Relaxed structures from a DFT study of a free-standing 0.96 nm diameter [2-1-10] nanowire of Os (P63/mmc); 14 atoms per repeat

They can include metastable forms, forms that only their symmetry keeps from distorting, and reference structures, such as a clean host or a free molecule. Many lattices were held, and may come from another functional.

A wire (14 Os atoms), relaxed in PBEsol:
14
Lattice="2.7405 0 0 0 20.1 0 0 -10.05 17.4071" pbc="T F F"
Os 0 3.557 5.558
Os 1.37 5.796 5.555
Os 0 8.049 5.589
Os 1.37 4.234 7.616
Os 0 6.617 7.624
Os 1.37 8.885 7.644
Os 0 1.976 7.714
Os 0 8.074 9.693
Os 1.37 1.165 9.763
Os 0 3.433 9.784
Os 1.37 5.816 9.791
Os 0 2.001 11.818
Os 0 6.493 11.849
Os 1.37 4.254 11.852

A wire (14 Os atoms, spin-polarized), relaxed in r2SCAN:
14
Lattice="2.7405 0 0 0 20.1 0 0 -10.05 17.4071" pbc="T F F"
Os 0 3.553 5.537
Os 1.37 5.796 5.546
Os 0 8.06 5.577
Os 1.37 4.228 7.612
Os 0 6.628 7.622
Os 1.37 8.903 7.64
Os 0 1.965 7.715
Os 0 8.085 9.692
Os 1.37 1.147 9.767
Os 0 3.422 9.785
Os 1.37 5.822 9.795
Os 0 1.99 11.83
Os 1.37 4.254 11.861
Os 0 6.497 11.87
